Relaxed crystal structures

PaOF3 (Cmcm), relaxed in r2SCAN+rVV10:
{"group": "Cmcm", "cell": {"a": 8.117, "b": 6.144, "c": 6.138}, "sites": [["Pa", "4c", 0, 0.2268, 0.25], ["O", "4a", 0, 0, 0], ["F", "4b", 0, 0.5, 0], ["F", "8g", 0.256, 0.2363, 0.25]]}

PaOF3 (R3m), relaxed in r2SCAN+rVV10:
{"group": "R3m", "cell": {"a": 3.959, "c": 16.904}, "sites": [["Pa", "3a", 0, 0, 0], ["O", "3a", 0, 0, 0.3161], ["F", "3a", 0, 0, 0.7038], ["F", "3a", 0, 0, 0.1193], ["F", "3a", 0, 0, 0.8806]]}

PaOF3 (Cm), relaxed in r2SCAN+rVV10:
{"group": "Cm", "cell": {"a": 5.186, "b": 7.405, "c": 4.087, "beta": 123.16}, "sites": [["Pa", "2a", 0, 0, 0], ["O", "2a", 0.0817, 0, 0.5503], ["F", "2a", 0.5253, 0, 0.4239], ["F", "4b", 0.1691, 0.2798, 0.0053]]}

PaOF3 (Cc), relaxed in r2SCAN+rVV10:
{"group": "Cc", "cell": {"a": 6.806, "b": 7.305, "c": 5.189, "beta": 96.14}, "sites": [["Pa", "4a", 0, 0.2502, 0], ["O", "4a", 0.776, 0.2117, 0.695], ["F", "4a", 0.2125, 0.2893, 0.6884], ["F", "4a", 0.9597, 0.5314, 0.8244], ["F", "4a", 0.0483, 0.9699, 0.8432]]}

PaOF3 (C2), relaxed in r2SCAN+rVV10:
{"group": "C2", "cell": {"a": 5.051, "b": 7.502, "c": 4.088, "beta": 121.78}, "sites": [["Pa", "2a", 0, 0, 0], ["O", "2b", 0, 0.9547, 0.5], ["F", "2b", 0, 0.5615, 0.5], ["F", "4c", 0.1968, 0.2566, 0.8802]]}
